Relaxed surfaces of HfC (P63/mmc)

Miller indices refer to the conventional cell with roughly a = 3.8 Å, c = 4.6 Å. A slab's termination, or an adsorbate's site, needn't be the most stable one. Unless it was free, the lattice is the bulk crystal's, which may come from another functional.

A (10-10) slab (10 C and 10 Hf atoms), relaxed in r2SCAN:
20
Lattice="3.8398 0 0 0 4.6276 0 0 0 29.4101" pbc="T T F"
C 1.92 1.157 7.565
Hf 1.92 3.471 7.588
Hf 0 1.157 8.595
C 0 3.471 8.601
C 0 1.157 10.841
Hf 0 3.471 10.844
Hf 1.92 1.157 11.932
C 1.92 3.471 11.932
C 1.92 1.157 14.154
Hf 1.92 3.471 14.153
Hf 0 1.157 15.257
C 0 3.471 15.256
C 0 1.157 17.478
Hf 0 3.471 17.478
Hf 1.92 1.157 18.566
C 1.92 3.471 18.569
C 1.92 1.157 20.809
Hf 1.92 3.471 20.815
Hf 0 1.157 21.822
C 0 3.471 21.845

A (0001) slab (6 C and 6 Hf atoms), relaxed in r2SCAN:
12
Lattice="3.8398 0 0 -1.9199 3.3254 0 0 0 26.5691" pbc="T T F"
C 1.92 1.108 7.582
Hf 0 2.217 7.565
Hf 1.92 1.108 9.82
C 0 2.217 9.788
C 1.92 1.108 12.133
Hf 0 2.217 12.128
Hf 1.92 1.108 14.441
C 0 2.217 14.436
Hf 0 2.217 16.749
C 1.92 1.108 16.782
Hf 1.92 1.108 19.004
C 0 2.217 18.987

A (11-20) slab (14 C and 14 Hf atoms), relaxed in r2SCAN:
28
Lattice="4.6276 0 0 0 6.6508 0 0 0 26.5195" pbc="T T F"
Hf 3.471 1.074 7.544
Hf 1.157 5.577 7.544
C 1.157 1.046 7.566
C 3.471 5.605 7.566
Hf 1.157 2.213 9.412
C 3.471 2.202 9.4
C 1.157 4.448 9.4
Hf 3.471 4.438 9.412
C 1.157 1.11 11.343
Hf 3.471 1.105 11.342
Hf 1.157 5.545 11.342
C 3.471 5.541 11.343
Hf 1.157 2.218 13.26
C 3.471 2.213 13.26
C 1.157 4.437 13.26
Hf 3.471 4.433 13.26
C 1.157 1.11 15.176
Hf 3.471 1.105 15.177
Hf 1.157 5.545 15.177
C 3.471 5.541 15.176
Hf 1.157 2.213 17.108
C 3.471 2.202 17.119
C 1.157 4.448 17.119
Hf 3.471 4.438 17.108
C 1.157 1.046 18.954
Hf 3.471 1.074 18.975
Hf 1.157 5.577 18.975
C 3.471 5.605 18.954

A (21-30) slab (18 C and 18 Hf atoms), relaxed in r2SCAN:
36
Lattice="4.6276 0 0 0 10.1593 0 0 0 25.474" pbc="T T F"
Hf 1.157 7.873 7.606
C 3.471 7.854 7.622
C 1.157 5.802 7.999
Hf 3.471 5.763 7.975
Hf 1.157 1.426 8.788
C 3.471 1.428 8.768
C 1.157 9.437 9.152
Hf 3.471 9.428 9.151
Hf 1.157 5.043 10.036
C 3.471 5.053 10.02
C 1.157 2.836 10.413
Hf 3.471 2.859 10.413
Hf 1.157 8.703 11.275
C 3.471 8.706 11.277
C 1.157 6.527 11.694
Hf 3.471 6.53 11.688
Hf 1.157 2.172 12.541
C 3.471 2.181 12.538
Hf 3.471 0.005 12.933
C 1.157 10.155 12.936
Hf 1.157 5.806 13.786
C 3.471 5.809 13.78
C 1.157 3.631 14.197
Hf 3.471 3.634 14.199
Hf 1.157 9.477 15.061
C 3.471 9.5 15.061
Hf 3.471 7.293 15.438
C 1.157 7.284 15.454
Hf 1.157 2.908 16.323
C 3.471 2.899 16.322
C 1.157 0.749 16.706
Hf 3.471 0.751 16.686
C 3.471 6.534 17.475
Hf 1.157 6.573 17.499
C 1.157 4.482 17.852
Hf 3.471 4.463 17.868

A (31-41) slab (24 C and 24 Hf atoms), relaxed in r2SCAN with the first 18 atoms held:
48
Lattice="6.0133 0 0 -2.5687 10.864 0 0 0 25.5526" pbc="T T F"
C 2 5.651 10.817
Hf -1.678 10.21 11.118
Hf 3.78 7.058 11.269
C 2.671 0.753 11.57
C -0.452 8.464 11.721
Hf 4.452 2.159 12.023
Hf 1.328 9.871 12.173
C 0.219 3.566 12.475
C 5.678 0.413 12.626
Hf 2 4.973 12.927
Hf 1.445 1.82 13.078
C 3.78 6.379 13.379
C 3.226 3.227 13.53
Hf -0.452 7.786 13.832
Hf -1.007 4.633 13.982
C 1.328 9.192 14.284
C 0.774 6.04 14.435
Hf 3.109 10.599 14.736
Hf -0.306 9.97 7.579
Hf -0.971 6.916 7.774
C 3.939 0.301 8.082
C 0.632 8.164 8.18
Hf -0.333 1.757 8.5
Hf 2.593 9.412 8.561
C 1.398 3.161 8.941
C 0.887 0.016 8.965
Hf 3.125 4.553 9.323
Hf 2.668 1.468 9.488
C -1.049 6.041 9.656
C 4.421 2.87 9.89
Hf 0.788 7.418 10.255
Hf 0.183 4.262 10.355
C 2.558 8.794 10.641
Hf 2.524 7.431 14.756
C 1.505 1.098 15.237
C -1.726 8.863 15.339
Hf 3.265 2.465 15.688
Hf 0.211 10.09 15.919
C -0.932 3.974 16.116
C 4.518 0.739 16.292
Hf 0.828 5.459 16.544
Hf 0.287 2.255 16.619
C 2.686 6.703 16.791
C 2.053 3.685 17.076
Hf 3.822 8.316 17.312
C 0.044 7.983 17.409
Hf 3.777 5.058 17.455
C -0.572 6.869 17.793

A (30-31) slab (20 C and 20 Hf atoms), relaxed in r2SCAN:
40
Lattice="3.8398 0 0 1.9199 14.2756 0 0 0 26.3187" pbc="T T F"
C 1.92 3.395 7.675
Hf 1.92 5.468 8.106
Hf 3.84 3.048 8.523
C 1.92 7.69 8.673
C 3.84 5.173 9.141
Hf 1.92 9.866 9.21
Hf 3.84 7.401 9.668
C 1.92 12.1 9.742
C 3.84 9.629 10.209
Hf 0 -0.001 10.258
C 3.84 2.297 10.639
Hf 3.84 11.846 10.739
Hf 3.84 4.619 11.301
C 3.84 14.105 11.265
Hf 1.92 2.095 11.764
C 3.84 6.828 11.844
C 1.92 4.317 12.357
Hf 3.84 9.091 12.38
Hf 1.92 6.592 12.889
C 3.84 11.339 12.914
C 1.92 8.839 13.404
Hf 3.84 13.586 13.429
Hf 1.92 11.087 13.939
C 1.92 1.585 13.961
C 1.92 13.35 14.475
Hf 1.92 3.807 14.555
Hf 3.84 1.283 15.018
C 1.92 6.073 15.053
Hf 1.92 8.331 15.58
C 3.84 3.605 15.679
Hf 3.84 5.903 16.06
C 1.92 10.548 16.109
C 3.84 8.078 16.577
Hf 1.92 12.776 16.65
Hf 3.84 10.312 17.109
C 3.84 0.729 17.178
C 3.84 12.487 17.646
Hf 3.84 2.855 17.796
Hf 1.92 0.434 18.212
C 1.92 2.508 18.644

A (31-41) slab (24 C and 24 Hf atoms), relaxed in r2SCAN:
48
Lattice="6.0133 0 0 -2.5687 10.864 0 0 0 26.0049" pbc="T T F"
C 4.209 0.395 7.646
Hf -0.263 1.816 8.036
Hf 2.796 9.665 8.117
C 1.531 3.152 8.511
C 0.849 0.105 8.7
Hf 2.734 1.32 8.934
Hf 3.229 4.506 8.952
C -1.019 5.976 9.362
C 4.473 2.847 9.481
Hf 0.708 7.341 9.794
Hf 0.236 4.24 9.912
C 2.515 8.793 10.084
C 1.984 5.658 10.362
Hf -1.629 10.223 10.729
Hf 3.761 7.055 10.773
C 2.698 0.721 11.137
C -0.429 8.42 11.254
Hf 4.466 2.143 11.578
Hf 1.357 9.859 11.695
C 0.229 3.553 12.05
C 5.689 0.394 12.194
Hf 1.999 4.971 12.494
Hf 1.465 1.829 12.632
C 3.764 6.388 12.931
C 3.242 3.218 13.074
Hf -0.473 7.777 13.372
Hf -1.007 4.634 13.511
C 1.317 9.212 13.811
C 0.763 6.052 13.955
Hf 3.08 10.61 14.31
Hf 2.54 7.463 14.427
C 1.422 1.185 14.751
C -1.706 8.885 14.868
Hf 3.245 2.551 15.232
Hf 0.053 10.247 15.276
C 5.022 3.948 15.643
C 4.491 0.813 15.921
Hf 0.756 5.366 16.093
Hf 0.284 2.265 16.211
C 2.533 6.758 16.524
C 2.012 3.63 16.643
Hf 3.777 5.1 17.052
Hf -1.741 8.286 17.071
C 0.143 9.501 17.305
C -0.538 6.454 17.494
Hf 1.641 10.805 17.888
Hf 1.256 7.789 17.969
C 2.797 9.21 18.359

A (22-41) slab (44 C and 44 Hf atoms), relaxed in r2SCAN:
88
Lattice="6.6508 0 0 0 18.9046 0 0 0 25.3394" pbc="T T F"
Hf 5.568 1.099 7.479
C 0.945 1.04 7.593
Hf 4.414 12.743 7.939
Hf 1.124 3.122 8.055
C 5.578 3.115 8.058
C 2.389 12.685 8.067
Hf 5.563 5.318 8.529
Hf 2.211 14.779 8.502
C 4.415 14.771 8.477
C 1.033 5.318 8.592
Hf 4.419 16.958 8.928
Hf 1.069 7.539 9.027
C 5.575 7.533 9.006
C 2.33 16.958 9.03
Hf 2.146 0.32 9.227
C 4.482 0.374 9.198
Hf 5.557 9.732 9.439
C 1.003 9.714 9.534
Hf 1.186 11.992 9.71
C 5.5 12.044 9.674
C 2.214 2.649 9.868
Hf 4.396 2.665 9.871
C 4.444 4.9 10.342
C 1.114 14.326 10.315
Hf 5.591 14.346 10.301
Hf 2.205 4.909 10.393
C 5.535 16.613 10.738
Hf 4.422 7.154 10.826
Hf 1.125 16.616 10.797
C 2.203 7.149 10.852
C 1.101 18.88 11.224
Hf 5.551 18.892 11.186
Hf 2.199 9.415 11.319
C 4.446 9.426 11.273
Hf 1.115 2.222 11.734
C 5.53 2.233 11.725
C 2.218 11.674 11.726
Hf 4.426 11.687 11.676
C 4.444 13.935 12.135
Hf 5.552 4.494 12.227
Hf 2.214 13.915 12.176
C 1.108 4.488 12.273
Hf 4.415 16.221 12.601
Hf 1.089 6.751 12.738
C 5.547 6.761 12.687
C 2.222 16.21 12.653
Hf 2.226 18.478 13.112
C 4.433 18.483 13.067
C 1.119 9.037 13.205
Hf 5.539 9.056 13.163
C 2.204 1.834 13.615
Hf 4.44 1.845 13.606
C 5.543 11.298 13.614
Hf 1.101 11.285 13.664
Hf 5.524 13.556 14.021
C 4.426 4.091 14.116
C 1.121 13.545 14.067
Hf 2.225 4.079 14.154
Hf 4.451 6.355 14.543
Hf 1.097 15.817 14.513
C 5.528 15.823 14.487
C 2.209 6.358 14.601
Hf 5.531 18.063 14.947
Hf 2.265 8.626 15.039
C 4.439 8.645 15.025
C 1.119 18.071 14.997
Hf 1.071 1.402 15.468
C 5.539 1.418 15.471
Hf 4.512 10.98 15.63
C 2.175 10.928 15.665
C 4.328 13.257 15.805
Hf 2.232 13.239 15.9
C 1.156 3.693 16.141
Hf 5.472 3.747 16.113
C 5.655 6.014 16.31
C 2.25 15.439 16.333
Hf 4.395 15.433 16.312
Hf 1.094 6.013 16.412
C 4.359 17.653 16.747
Hf 5.536 8.193 16.837
Hf 2.238 17.653 16.81
C 1.09 8.2 16.863
Hf 4.449 0.945 17.284
C 2.253 0.952 17.281
C 5.715 10.286 17.273
Hf 1.088 10.228 17.401
C 4.271 3.027 17.747
Hf 2.243 2.968 17.861

A (22-41) slab (22 C and 22 Hf atoms), relaxed in r2SCAN:
44
Lattice="6.6508 0 0 3.3254 9.4523 0 0 0 24.8695" pbc="T T F"
Hf 5.571 1.066 7.494
C 0.949 0.997 7.588
Hf 1.138 3.088 8.026
C 5.597 3.081 8.072
Hf 5.586 5.292 8.529
C 7.719 5.292 8.528
C 5.647 7.475 9.036
Hf 7.747 7.487 8.957
Hf 2.148 0.299 9.231
C 4.483 0.347 9.221
C 2.218 2.626 9.847
Hf 4.405 2.641 9.88
Hf 2.229 4.896 10.342
C 4.451 4.883 10.339
Hf 4.454 7.157 10.81
C 8.86 7.162 10.781
C 4.431 9.424 11.242
Hf 8.879 9.432 11.225
Hf 1.121 2.212 11.714
C 5.525 2.218 11.742
Hf 5.561 4.479 12.22
C 7.755 4.489 12.191
Hf 7.741 6.774 12.649
C 5.547 6.765 12.678
C 7.776 9.036 13.127
Hf 5.529 9.042 13.155
C 2.219 1.83 13.627
Hf 4.423 1.822 13.644
Hf 2.197 4.096 14.059
C 4.442 4.092 14.088
Hf 4.422 6.358 14.527
C 8.85 6.37 14.53
C 4.433 8.627 15.023
Hf 8.896 8.613 14.989
Hf 1.178 1.503 15.638
C 5.493 1.454 15.649
C 7.654 3.779 15.833
Hf 5.554 3.767 15.912
C 5.583 5.962 16.342
Hf 7.716 5.961 16.34
Hf 5.513 8.166 16.843
C 7.705 8.172 16.798
C 2.376 0.804 17.281
Hf 4.405 0.735 17.376

A (10-11) slab (12 C and 12 Hf atoms), relaxed in r2SCAN:
24
Lattice="3.8398 0 0 1.9199 5.6985 0 0 0 30.7527" pbc="T T F"
Hf 1.92 0.413 7.726
C 1.92 5.469 8.392
C 1.92 2.055 8.957
Hf 3.84 1.544 9.845
Hf 1.92 4.046 10.092
C 3.84 3.433 11.075
C 3.84 0.215 11.583
Hf 3.84 5.271 12.433
Hf 3.84 2.106 12.92
C 1.92 1.467 13.808
C 3.84 3.986 14.249
Hf 1.92 3.343 15.155
Hf 1.92 0.169 15.598
C 1.92 5.225 16.504
C 1.92 2.044 16.945
Hf 3.84 1.406 17.833
Hf 1.92 3.939 18.32
C 3.84 3.297 19.17
C 3.84 0.079 19.678
Hf 3.84 5.165 20.66
Hf 3.84 1.967 20.908
C 1.92 1.457 21.796
C 3.84 3.741 22.361
Hf 1.92 3.099 23.026
